Relaxed structures: R-3m RbTmO2(10-14) on Cmcm Ta3N5(001)

3 cells of RbTmO2(10-14) on 4 of Ta3N5(001), with [20-2-1] along [100]; the film is strained by +2.5% and +0.3% in the plane and −0.7% along its normal. The learned potential PET-MAD placed the film on the substrate, for up to three pairs of terminations. DFT then relaxed up to 6 Å on each side of the interface, with the rest of the substrate held and the rest of the film rigid, and the same atoms of each slab alone.

The interface (100 N, 48 O, 24 Rb, 60 Ta and 24 Tm atoms), relaxed in r2SCAN+rVV10:
256
Lattice="-7.7481 0 0 0 -10.2404 0 0 0 60.48" pbc="T T F"
N -5.814 -8.221 7.82
N -1.94 -8.221 7.82
N -3.877 -3.101 7.82
N -0.003 -3.101 7.82
Ta -3.877 -8.779 8.086
Ta -0.003 -8.779 8.086
Ta -5.814 -3.659 8.086
Ta -1.94 -3.659 8.086
N -5.813 -5.424 8.542
N -1.939 -5.424 8.542
N -3.876 -0.303 8.542
N -0.002 -0.303 8.542
Ta -5.812 -7 9.645
Ta -1.938 -7 9.645
Ta -3.875 -1.879 9.645
Ta -0.001 -1.879 9.645
N -3.875 -7.733 9.755
N -0.001 -7.733 9.755
N -5.812 -2.613 9.755
N -1.938 -2.613 9.755
N -5.809 -5.583 11.153
N -1.935 -5.583 11.153
N -7.746 -0.463 11.153
N -3.873 -0.463 11.153
N -5.812 -8.254 11.557
N -1.938 -8.254 11.557
N -3.875 -3.133 11.557
N -0.001 -3.133 11.557
Ta -7.745 -8.86 11.755
Ta -3.872 -8.86 11.755
Ta -5.809 -3.74 11.755
Ta -1.935 -3.74 11.755
Ta -5.811 -6.489 12.967
Ta -1.937 -6.489 12.967
Ta -3.874 -1.369 12.967
Ta 0 -1.369 12.967
N -3.874 -7.083 13.107
N 0 -7.083 13.107
N -5.811 -1.963 13.107
N -1.937 -1.963 13.107
N -3.874 -9.759 13.575
N 0 -9.759 13.575
N -5.811 -4.639 13.575
N -1.937 -4.639 13.575
Ta -3.874 -8.224 14.918
Ta 0 -8.224 14.918
N -5.811 -7.547 14.918
N -1.937 -7.547 14.918
Ta -5.811 -3.104 14.918
Ta -1.937 -3.104 14.918
N -3.874 -2.426 14.918
N 0 -2.426 14.918
N -3.874 -9.759 16.262
N 0 -9.759 16.262
N -5.811 -4.639 16.262
N -1.937 -4.639 16.262
N -3.874 -7.083 16.73
N 0 -7.083 16.73
N -5.811 -1.963 16.73
N -1.937 -1.963 16.73
Ta -5.811 -6.489 16.87
Ta -1.937 -6.489 16.87
Ta -3.874 -1.369 16.87
Ta 0 -1.369 16.87
Ta -3.874 -8.872 18.103
Ta 0 -8.872 18.103
Ta -5.811 -3.752 18.103
Ta -1.937 -3.752 18.103
N -5.811 -8.278 18.243
N -1.937 -8.278 18.243
N -3.874 -3.158 18.243
N 0 -3.158 18.243
N -5.811 -5.602 18.711
N -1.937 -5.602 18.711
N -3.874 -0.482 18.711
N 0 -0.482 18.711
N -3.874 -7.814 20.055
N 0 -7.814 20.055
Ta -5.811 -7.136 20.055
Ta -1.937 -7.136 20.055
N -5.811 -2.694 20.055
N -1.937 -2.694 20.055
Ta -3.874 -2.016 20.055
Ta 0 -2.016 20.055
N -5.811 -5.602 21.398
N -1.937 -5.602 21.398
N -3.874 -0.482 21.398
N 0 -0.482 21.398
N -5.811 -8.278 21.866
N -1.937 -8.278 21.866
N -3.874 -3.158 21.866
N 0 -3.158 21.866
Ta -3.874 -8.872 22.006
Ta 0 -8.872 22.006
Ta -5.811 -3.752 22.006
Ta -1.937 -3.752 22.006
Ta -5.811 -6.489 23.239
Ta -1.937 -6.489 23.239
Ta -3.874 -1.369 23.239
Ta 0 -1.369 23.239
N -3.874 -7.083 23.379
N 0 -7.083 23.379
N -5.811 -1.963 23.379
N -1.937 -1.963 23.379
N -3.874 -9.759 23.847
N 0 -9.759 23.847
N -5.811 -4.639 23.847
N -1.937 -4.639 23.847
Ta -3.874 -8.224 25.191
Ta 0 -8.224 25.191
N -5.811 -7.547 25.191
N -1.937 -7.547 25.191
Ta -5.811 -3.104 25.191
Ta -1.937 -3.104 25.191
N -3.874 -2.426 25.191
N 0 -2.426 25.191
N -3.874 -9.759 26.534
N 0 -9.759 26.534
N -5.811 -4.639 26.534
N -1.937 -4.639 26.534
N -3.874 -7.083 27.002
N 0 -7.083 27.002
N -5.811 -1.963 27.002
N -1.937 -1.963 27.002
Ta -5.811 -6.489 27.142
Ta -1.937 -6.489 27.142
Ta -3.874 -1.369 27.142
Ta 0 -1.369 27.142
Ta -3.904 -8.778 28.274
Ta -0.01 -8.914 28.354
N -5.857 -8.298 28.436
N -1.94 -8.283 28.418
Ta -5.804 -3.759 28.407
Ta -1.897 -3.704 28.369
N -7.718 -3.159 28.506
N -3.841 -3.056 28.552
N -5.811 -5.613 28.999
N -1.987 -5.574 28.956
N -0.001 -0.516 29.02
N -3.926 -0.328 29.246
N -3.925 -7.594 30.057
N -0.072 -7.842 30.22
Ta -2.017 -7.093 30.22
Ta -5.86 -7.223 30.379
N -5.79 -2.915 30.427
N -1.805 -2.872 30.439
Ta -7.675 -2.042 30.55
Ta -3.809 -2.377 30.646
Ta -4.029 -9.638 31.077
N -2.271 -8.87 31.637
N -5.72 -8.821 31.665
Ta -0.329 -9.026 31.814
N -1.547 -5.962 31.75
N -7.729 -0.624 31.867
N -6.051 -6.022 31.962
N -3.768 -3.882 32.027
N -3.9 -1.047 32.013
Ta -5.775 -4.198 32.174
Ta -1.695 -4.183 32.169
N -7.593 -3.338 32.245
Rb -3.516 -6.662 33.537
O -0.388 -8.255 33.625
O -1.525 -4.291 34.116
Tm -6.88 -6.558 34.168
O -5.882 -4.445 34.194
Rb -3.249 -9.792 34.286
Tm -7.544 -2.809 34.548
Rb -3.614 -2.615 34.465
Tm -7.067 -9.941 34.598
O -0.961 -1.066 34.72
O -5.608 -8.1 34.793
O -5.872 -1.383 34.861
O -7.111 -6.329 36.398
O -7.126 -9.731 36.767
Rb -1.854 -8.066 36.806
Rb -1.944 -4.715 36.788
O -7.219 -3.067 36.765
Tm -5.634 -8.072 36.96
Tm -5.72 -4.667 37.017
Tm -5.718 -1.284 37.035
Rb -1.894 -1.274 37.097
O -4.211 -9.812 37.245
O -4.226 -6.343 37.253
O -4.276 -2.993 37.256
O -5.664 -8.122 39.233
O -5.664 -4.709 39.233
O -5.664 -1.295 39.233
Tm -4.137 -9.769 39.479
Rb -0.261 -9.767 39.48
Tm -4.137 -6.356 39.479
Rb -0.261 -6.354 39.48
Tm -4.137 -2.942 39.479
Rb -0.261 -2.94 39.48
O -2.612 -8.001 39.727
O -2.612 -4.587 39.727
O -2.612 -1.174 39.727
O -4.094 -9.829 41.733
O -4.094 -6.415 41.733
O -4.094 -3.002 41.733
Rb -6.44 -8.06 41.98
Tm -2.567 -8.063 41.979
Rb -6.44 -4.647 41.98
Tm -2.567 -4.649 41.979
Rb -6.44 -1.234 41.98
Tm -2.567 -1.236 41.979
O -1.042 -9.707 42.227
O -1.042 -6.294 42.227
O -1.042 -2.88 42.227
O -2.525 -8.122 44.233
O -2.525 -4.709 44.233
O -2.525 -1.295 44.233
Rb -4.87 -9.767 44.48
Tm -0.998 -9.769 44.479
Rb -4.87 -6.354 44.48
Tm -0.998 -6.356 44.479
Rb -4.87 -2.94 44.48
Tm -0.998 -2.942 44.479
O -7.221 -8.001 44.727
O -7.221 -4.587 44.727
O -7.221 -1.174 44.727
O -0.955 -9.829 46.733
O -0.955 -6.415 46.733
O -0.955 -3.002 46.733
Tm -7.176 -8.063 46.979
Rb -3.301 -8.06 46.98
Tm -7.176 -4.649 46.979
Rb -3.301 -4.647 46.98
Tm -7.176 -1.236 46.979
Rb -3.301 -1.234 46.98
O -5.651 -9.707 47.227
O -5.651 -6.294 47.227
O -5.651 -2.88 47.227
O -7.089 -8.031 49.299
O -7.089 -4.618 49.299
O -7.089 -1.204 49.299
Tm -5.605 -9.74 49.562
Rb -1.617 -9.743 49.555
Tm -5.605 -6.326 49.562
Rb -1.617 -6.33 49.555
Tm -5.605 -2.913 49.562
Rb -1.617 -2.916 49.555
O -4.05 -8.031 49.751
O -4.05 -4.618 49.751
O -4.05 -1.204 49.751
O -5.427 -9.739 51.841
O -5.427 -6.326 51.841
O -5.427 -2.912 51.841
Tm -3.843 -8.031 51.933
Tm -3.843 -4.618 51.933
Tm -3.843 -1.205 51.933
O -2.436 -9.74 52.185
O -2.436 -6.327 52.185
O -2.436 -2.913 52.185
Rb -0.005 -8.033 52.454
Rb -0.005 -4.619 52.454
Rb -0.005 -1.206 52.454

The strained slab of R-3m RbTmO2(10-14) alone (48 O, 24 Rb and 24 Tm atoms), relaxed in r2SCAN+rVV10:
96
Lattice="-7.7481 0 0 0 -10.2404 0 0 0 32" pbc="T T F"
Rb -3.432 -6.382 6.946
Rb -3.437 -9.796 6.953
Rb -3.437 -2.968 6.951
O -0.918 -8.088 7.183
O -0.918 -4.676 7.183
O -0.919 -1.262 7.184
Tm -7.303 -9.795 7.441
Tm -7.302 -6.382 7.441
Tm -7.303 -2.968 7.441
O -5.766 -8.09 7.514
O -5.766 -4.676 7.514
O -5.766 -1.263 7.514
O -7.106 -9.796 9.555
O -7.105 -6.382 9.555
O -7.105 -2.969 9.555
Tm -5.589 -8.088 9.753
Rb -1.825 -8.084 9.754
Tm -5.589 -4.675 9.753
Rb -1.825 -4.671 9.754
Tm -5.59 -1.261 9.754
Rb -1.825 -1.258 9.755
O -4.137 -9.794 9.992
O -4.137 -6.38 9.992
O -4.137 -2.967 9.992
O -5.559 -8.121 12.011
O -5.559 -4.707 12.011
O -5.559 -1.294 12.011
Tm -4.032 -9.768 12.257
Rb -0.157 -9.766 12.258
Tm -4.032 -6.354 12.257
Rb -0.157 -6.352 12.258
Tm -4.032 -2.941 12.257
Rb -0.157 -2.939 12.258
O -2.507 -7.999 12.505
O -2.507 -4.585 12.505
O -2.507 -1.172 12.505
O -3.99 -9.827 14.511
O -3.99 -6.414 14.511
O -3.99 -3 14.511
Rb -6.335 -8.059 14.758
Tm -2.463 -8.061 14.757
Rb -6.335 -4.645 14.758
Tm -2.463 -4.648 14.757
Rb -6.335 -1.232 14.758
Tm -2.463 -1.234 14.757
O -0.938 -9.706 15.005
O -0.938 -6.292 15.005
O -0.938 -2.879 15.005
O -2.42 -8.121 17.011
O -2.42 -4.707 17.011
O -2.42 -1.294 17.011
Rb -4.766 -9.766 17.258
Tm -0.893 -9.768 17.257
Rb -4.766 -6.352 17.258
Tm -0.893 -6.354 17.257
Rb -4.766 -2.939 17.258
Tm -0.893 -2.941 17.257
O -7.116 -7.999 17.505
O -7.116 -4.585 17.505
O -7.116 -1.172 17.505
O -0.851 -9.827 19.511
O -0.851 -6.414 19.511
O -0.851 -3 19.511
Tm -7.072 -8.061 19.757
Rb -3.197 -8.059 19.758
Tm -7.072 -4.648 19.757
Rb -3.197 -4.645 19.758
Tm -7.072 -1.234 19.757
Rb -3.197 -1.232 19.758
O -5.547 -9.706 20.005
O -5.547 -6.292 20.005
O -5.547 -2.879 20.005
O -6.985 -8.03 22.076
O -6.985 -4.616 22.076
O -6.985 -1.203 22.076
Tm -5.501 -9.738 22.34
Rb -1.513 -9.742 22.333
Tm -5.501 -6.325 22.34
Rb -1.513 -6.328 22.333
Tm -5.501 -2.911 22.34
Rb -1.513 -2.915 22.333
O -3.945 -8.03 22.529
O -3.945 -4.616 22.529
O -3.945 -1.203 22.529
O -5.323 -9.738 24.619
O -5.323 -6.324 24.619
O -5.323 -2.911 24.619
Tm -3.739 -8.03 24.711
Tm -3.739 -4.617 24.711
Tm -3.739 -1.203 24.711
O -2.331 -9.739 24.963
O -2.331 -6.325 24.963
O -2.331 -2.912 24.963
Rb -7.648 -8.031 25.232
Rb -7.648 -4.618 25.232
Rb -7.648 -1.204 25.232
